Relaxed structures: Fm-3m Al(110) on P-3m1 Cs2PtC2(10-10)

8 cells of Al(110) on 3 of Cs2PtC2(10-10), with [1-10] along [1-210]; the film is strained by +0.2% and −2.0% in the plane and +1.2% along its normal. The learned potential PET-MAD placed the film on the substrate, for up to three pairs of terminations. DFT then relaxed up to 6 Å on each side of the interface, with the rest of the substrate held and the rest of the film rigid, and the same atoms of each slab alone.

The interface (Al72C30Cs30Pt15), relaxed in r2SCAN+rVV10:
147
Lattice="0 5.6382 0 -15.5961 0 0 0 0 51.2" pbc="T T F"
Cs -11.988 2.84 6.786
Cs -6.789 2.84 6.786
Cs -1.591 2.84 6.786
Pt -15.306 0.009 8.347
Pt -10.108 0.009 8.347
Pt -4.909 0.009 8.347
C -13.341 0.009 8.358
C -12.074 0.014 8.378
C -8.142 0.009 8.358
C -6.875 0.014 8.378
C -2.943 0.009 8.358
C -1.677 0.014 8.378
Cs -14.164 2.823 10.032
Cs -8.965 2.823 10.032
Cs -3.767 2.823 10.032
Cs -11.837 0 11.6
Cs -6.638 0 11.6
Cs -1.439 0 11.6
C -13.631 2.819 13.228
C -12.362 2.819 13.228
Pt -10.397 2.819 13.228
C -8.433 2.819 13.228
C -7.164 2.819 13.228
Pt -5.199 2.819 13.228
C -3.234 2.819 13.228
C -1.965 2.819 13.228
Pt 0 2.819 13.228
Cs -14.157 0 14.856
Cs -8.958 0 14.856
Cs -3.76 0 14.856
Cs -11.837 2.819 16.483
Cs -6.638 2.819 16.483
Cs -1.439 2.819 16.483
C -13.631 0 18.111
C -12.362 0 18.111
Pt -10.397 0 18.111
C -8.433 0 18.111
C -7.164 0 18.111
Pt -5.199 0 18.111
C -3.234 0 18.111
C -1.965 0 18.111
Pt 0 0 18.111
Cs -14.157 2.819 19.738
Cs -8.958 2.819 19.738
Cs -3.76 2.819 19.738
Cs -11.837 0 21.366
Cs -6.638 0 21.366
Cs -1.439 0 21.366
C -13.631 2.819 22.994
C -12.362 2.819 22.994
Pt -10.397 2.819 22.994
C -8.433 2.819 22.994
C -7.164 2.819 22.994
Pt -5.199 2.819 22.994
C -3.234 2.819 22.994
C -1.965 2.819 22.994
Pt 0 2.819 22.994
Cs -14.164 5.636 24.614
Cs -8.988 5.636 24.621
Cs -3.777 5.636 24.625
Cs -6.652 2.814 26.24
Cs -11.858 2.812 26.284
Cs -1.513 2.812 26.26
C -13.705 5.627 27.842
Pt -0.079 5.629 27.837
C -12.435 5.628 27.874
Pt -10.47 5.63 27.86
C -8.509 5.63 27.851
C -7.238 5.631 27.87
Pt -5.276 5.631 27.871
C -3.311 5.631 27.878
C -2.041 5.63 27.879
Cs -14.315 2.807 29.558
Cs -8.697 2.81 29.607
Cs -3.772 2.81 29.694
Al -13.611 1.35 33.14
Al -9.785 1.35 33.129
Al -5.874 1.354 33.069
Al -1.908 1.353 33.082
Al -13.611 4.186 33.143
Al -9.786 4.184 33.133
Al -5.875 4.18 33.071
Al -1.907 4.181 33.084
Al -3.895 2.767 34.414
Al -3.895 5.586 34.419
Al -15.58 2.767 34.47
Al -11.694 2.767 34.518
Al -7.807 2.766 34.456
Al -15.584 5.587 34.478
Al -11.694 5.587 34.526
Al -7.804 5.586 34.461
Al -13.65 1.358 35.938
Al -9.734 1.358 35.932
Al -5.84 1.358 35.888
Al -1.955 1.358 35.894
Al -13.65 4.176 35.939
Al -9.734 4.176 35.932
Al -5.84 4.175 35.888
Al -1.955 4.175 35.895
Al -7.782 2.767 37.339
Al -3.898 2.767 37.325
Al -0.01 2.767 37.343
Al -7.783 5.586 37.34
Al -3.898 5.586 37.326
Al -0.009 5.586 37.344
Al -11.692 2.767 37.357
Al -11.692 5.586 37.358
Al -13.644 1.357 38.8
Al -9.745 1.357 38.8
Al -5.846 1.357 38.8
Al -1.947 1.357 38.8
Al -13.644 4.176 38.8
Al -9.745 4.176 38.8
Al -5.846 4.176 38.8
Al -1.947 4.176 38.8
Al -11.696 2.764 40.248
Al -7.797 2.764 40.248
Al -3.898 2.764 40.248
Al 0.001 2.764 40.248
Al -11.696 5.583 40.248
Al -7.797 5.583 40.248
Al -3.898 5.583 40.248
Al 0.001 5.583 40.248
Al -13.643 1.351 41.639
Al -9.744 1.351 41.639
Al -5.845 1.351 41.639
Al -1.946 1.351 41.639
Al -13.643 4.17 41.639
Al -9.744 4.17 41.639
Al -5.845 4.17 41.639
Al -1.946 4.17 41.639
Al -15.592 2.755 43.112
Al -11.693 2.755 43.112
Al -7.794 2.755 43.112
Al -3.895 2.755 43.112
Al -15.592 5.574 43.112
Al -11.693 5.574 43.112
Al -7.794 5.574 43.112
Al -3.895 5.574 43.112
Al -13.642 1.343 44.459
Al -9.743 1.343 44.459
Al -5.844 1.343 44.459
Al -1.945 1.343 44.459
Al -13.642 4.162 44.459
Al -9.743 4.162 44.459
Al -5.844 4.162 44.459
Al -1.945 4.162 44.459

The strained slab of Fm-3m Al(110) alone (Al72), relaxed in r2SCAN+rVV10:
72
Lattice="0 5.6382 0 -15.5961 0 0 0 0 25.6" pbc="T T F"
Al -13.644 1.366 7.07
Al -9.745 1.366 7.07
Al -5.846 1.366 7.07
Al -1.947 1.366 7.07
Al -13.644 4.185 7.07
Al -9.745 4.185 7.07
Al -5.846 4.185 7.07
Al -1.947 4.185 7.07
Al -15.594 2.776 8.443
Al -11.695 2.776 8.443
Al -7.796 2.776 8.443
Al -3.897 2.776 8.443
Al -15.594 5.595 8.443
Al -11.695 5.595 8.443
Al -7.796 5.595 8.443
Al -3.897 5.595 8.443
Al -13.645 1.367 9.89
Al -9.745 1.367 9.89
Al -5.846 1.367 9.89
Al -1.948 1.367 9.89
Al -13.645 4.186 9.89
Al -9.745 4.186 9.89
Al -5.846 4.186 9.89
Al -1.947 4.186 9.89
Al -15.594 2.777 11.324
Al -11.695 2.777 11.324
Al -7.796 2.777 11.324
Al -3.897 2.777 11.324
Al -15.594 5.596 11.324
Al -11.695 5.596 11.324
Al -7.796 5.596 11.324
Al -3.897 5.596 11.324
Al -13.644 1.368 12.794
Al -9.745 1.368 12.794
Al -5.846 1.368 12.794
Al -1.947 1.368 12.794
Al -13.644 4.187 12.794
Al -9.745 4.187 12.794
Al -5.846 4.187 12.794
Al -1.947 4.187 12.794
Al -11.696 2.774 14.242
Al -7.797 2.774 14.242
Al -3.898 2.774 14.242
Al 0.001 2.774 14.242
Al -11.696 5.593 14.242
Al -7.797 5.593 14.242
Al -3.898 5.593 14.242
Al 0.001 5.593 14.242
Al -13.643 1.361 15.633
Al -9.744 1.361 15.633
Al -5.845 1.361 15.633
Al -1.946 1.361 15.633
Al -13.643 4.181 15.633
Al -9.744 4.181 15.633
Al -5.845 4.181 15.633
Al -1.946 4.181 15.633
Al -15.593 2.765 17.106
Al -11.694 2.765 17.106
Al -7.795 2.765 17.106
Al -3.896 2.765 17.106
Al -15.593 5.584 17.106
Al -11.694 5.584 17.106
Al -7.795 5.584 17.106
Al -3.896 5.584 17.106
Al -13.643 1.354 18.453
Al -9.744 1.354 18.453
Al -5.845 1.354 18.453
Al -1.946 1.354 18.453
Al -13.643 4.173 18.453
Al -9.744 4.173 18.453
Al -5.845 4.173 18.453
Al -1.946 4.173 18.453
